Relaxed structures: Fm-3m Au(110) on R-3m CaGa2As2(11-20)

5 cells of Au(110) on 1 of CaGa2As2(11-20), with [1-11] along [1-100]; the film is strained by −1.1% and −3.3% in the plane and +3.6% along its normal. The learned potential PET-MAD placed the film on the substrate, for up to three pairs of terminations. DFT then relaxed up to 6 Å on each side of the interface, with the rest of the substrate held and the rest of the film rigid, and the same atoms of each slab alone.

The slab of R-3m CaGa2As2(11-20) alone (24 As, 12 Ca and 24 Ga atoms), relaxed in r2SCAN+rVV10:
60
Lattice="6.8868 0 0 2.2956 8.2967 0 0 0 35.84" pbc="T T F"
As 5.643 1.868 6.882
As 3.53 6.44 6.872
Ca 3.441 0.003 7.097
Ga 1.523 5.299 7.34
Ga 7.659 2.981 7.354
Ca 6.884 0 8.879
Ga 4.654 2.933 8.91
Ga 4.529 5.369 8.902
As 2.307 1.905 8.982
As 6.882 6.387 8.967
As 5.722 1.905 10.976
Ga 1.107 2.927 10.989
Ga 8.071 5.376 10.983
As 3.461 6.39 10.974
Ca 5.738 8.291 10.986
Ca 0 0 12.952
As 2.296 1.917 12.952
Ga 4.591 2.937 12.952
Ga 4.591 5.36 12.952
As 6.887 6.379 12.952
Ca 3.443 0 14.94
As 5.739 1.917 14.94
Ga 1.148 2.937 14.94
Ga 8.035 5.36 14.94
As 3.443 6.379 14.94
Ca 0 0 16.928
As 2.296 1.917 16.928
Ga 4.591 2.937 16.928
Ga 4.591 5.36 16.928
As 6.887 6.379 16.928
Ca 3.443 0 18.916
As 5.739 1.917 18.916
Ga 1.148 2.937 18.916
Ga 8.035 5.36 18.916
As 3.443 6.379 18.916
Ca 0 0 20.904
As 2.296 1.917 20.904
Ga 4.591 2.937 20.904
Ga 4.591 5.36 20.904
As 6.887 6.379 20.904
Ca 3.443 0 22.892
As 5.739 1.917 22.892
Ga 1.148 2.937 22.892
Ga 8.035 5.36 22.892
As 3.443 6.379 22.892
Ga 4.549 2.929 24.846
Ga 4.631 5.367 24.846
Ca -0.001 -0.001 24.853
As 2.277 1.904 24.881
As 6.903 6.393 24.881
As 5.737 1.932 26.879
Ga 1.193 2.937 26.934
Ga 7.986 5.36 26.934
As 3.443 6.362 26.879
Ca 3.442 0 26.988
Ga 4.177 3.002 28.517
Ga 5.004 5.29 28.515
Ca 9.181 8.296 28.753
As 2.173 1.869 28.969
As 7.005 6.426 28.969

The strained slab of Fm-3m Au(110) alone (40 Au atoms), relaxed in r2SCAN+rVV10:
40
Lattice="6.8868 0 0 2.2956 8.2967 0 0 0 24" pbc="T T F"
Au 3.087 0.591 6.784
Au 0.791 2.251 6.784
Au 5.382 3.91 6.784
Au 3.087 5.569 6.784
Au 7.678 7.229 6.784
Au 5.382 1.421 8.134
Au 3.086 3.081 8.134
Au 7.677 4.74 8.134
Au 5.382 6.399 8.134
Au 3.086 8.059 8.134
Au 3.085 0.593 9.729
Au 0.789 2.252 9.729
Au 5.381 3.911 9.729
Au 3.085 5.571 9.729
Au 7.676 7.23 9.729
Au 5.38 1.423 11.207
Au 3.085 3.082 11.207
Au 7.676 4.741 11.207
Au 5.38 6.401 11.207
Au 3.085 8.06 11.207
Au 3.084 0.593 12.765
Au 0.789 2.252 12.765
Au 5.38 3.912 12.765
Au 3.084 5.571 12.765
Au 7.675 7.23 12.765
Au 5.38 1.421 14.256
Au 3.084 3.08 14.256
Au 7.675 4.74 14.256
Au 5.38 6.399 14.256
Au 3.084 8.058 14.256
Au 3.085 0.589 15.851
Au 0.79 2.249 15.851
Au 5.381 3.908 15.851
Au 3.085 5.567 15.851
Au 7.677 7.227 15.851
Au 5.385 1.418 17.218
Au 3.089 3.077 17.218
Au 7.68 4.737 17.218
Au 5.385 6.396 17.218
Au 3.089 8.055 17.218
